Relaxed surfaces of Mg3Hg2Se5 (Imm2)

Miller indices refer to the conventional cell with roughly a = 4.3 Å, b = 21.4 Å, c = 6.0 Å. A slab's termination, or an adsorbate's site, needn't be the most stable one. Unless it was free, the lattice is the bulk crystal's, which may come from another functional.

A (010) slab (2 Hg, 3 Mg and 5 Se atoms), relaxed in r2SCAN with the first 2 atoms held:
10
Lattice="4.2931 0 0 0 5.9879 0 0 0 22.8723" pbc="T T F"
Se 0 1.561 11.346
Mg 2.147 2.984 11.417
Se 0 1.304 7.013
Hg 2.147 2.551 7.73
Mg 0 0.012 9.235
Se 2.147 4.582 9.4
Se 2.147 4.433 13.542
Hg 0 0.099 13.65
Mg 2.147 2.583 15.26
Se 0 1.448 15.917

A (152) slab (10 Hg, 15 Mg and 25 Se atoms), relaxed in r2SCAN with the first 10 atoms held:
50
Lattice="10.4679 0 0 3.5694 12.3358 0 0 0 22.9959" pbc="T T F"
Se 7.751 0.066 11.427
Se 7.799 7.455 11.42
Hg 10.426 0.05 11.514
Mg 6.941 2.507 11.488
Mg 3.468 4.948 11.473
Se 11.361 4.856 11.49
Hg 10.474 7.388 11.477
Se 4.419 9.862 11.539
Mg 6.993 9.893 11.485
Se 4.366 2.539 11.576
Se 4.329 2.465 6.949
Se 4.387 9.848 6.963
Se 7.852 7.197 7.121
Se 11.4 12.153 7.135
Se 11.317 4.857 7.185
Hg 6.789 2.097 7.725
Mg 3.282 4.644 7.678
Mg 10.286 7.061 7.722
Hg 6.857 9.489 7.74
Mg 13.835 12.021 7.733
Hg 3.587 1.401 9.234
Hg 3.617 8.722 9.206
Se 0.872 1.304 9.327
Mg 10.473 3.727 9.305
Mg 6.984 6.164 9.296
Se 11.376 8.69 9.308
Mg 10.519 11.114 9.304
Se 4.408 6.122 9.378
Se 7.947 11.153 9.449
Se 7.895 3.76 9.457
Se 4.289 6.246 13.54
Se 7.838 3.7 13.581
Se 11.356 8.726 13.626
Se 7.823 11.17 13.557
Se 0.871 1.348 13.689
Mg 3.454 1.275 13.676
Mg 10.409 3.76 13.66
Hg 6.971 6.284 13.74
Mg 3.46 8.676 13.663
Hg 10.499 11.308 13.787
Hg 3.123 4.551 15.223
Mg 10.21 7.175 15.232
Mg 6.721 2.232 15.291
Hg 6.632 9.548 15.27
Mg 13.732 12.099 15.255
Se 11.107 4.914 15.831
Se 4.14 9.828 15.845
Se 4.284 2.337 15.856
Se 7.788 0.073 16.005
Se 7.815 7.353 15.991

A (031) slab (6 Hg, 9 Mg and 15 Se atoms), relaxed in r2SCAN with the first 10 atoms held:
30
Lattice="4.2931 0 0 2.1465 13.9697 0 0 0 27.3948" pbc="T T F"
Se 2.147 2.422 11.746
Hg 4.293 13.719 11.967
Se 4.293 5.854 12.774
Mg 4.293 3.283 12.882
Se 2.147 9.38 13.523
Mg 2.147 6.824 13.819
Se 4.293 13.054 14.56
Hg 4.293 10.385 14.766
Se 4.293 2.549 15.348
Mg 2.147 13.968 15.649
Se 4.293 12.747 6.948
Se 4.291 2.191 8.066
Mg 2.146 13.707 8.136
Hg 4.288 10.808 8.4
Se 2.147 5.574 8.732
Mg 2.145 2.995 9.067
Hg 4.293 5.943 10.015
Se 4.283 9.053 10.144
Se 2.147 12.694 10.704
Mg 2.136 10.154 11.064
Se 2.198 6.295 16.447
Hg 2.142 3.584 16.521
Se 4.113 9.757 17.459
Mg 4.347 7.17 17.587
Mg 1.94 10.987 17.851
Se 2.677 13.349 18.147
Hg 3.262 1.185 18.831
Se 1.591 2.959 19.195
Mg 2.273 5.381 19.589
Se 4.405 6.567 20.035
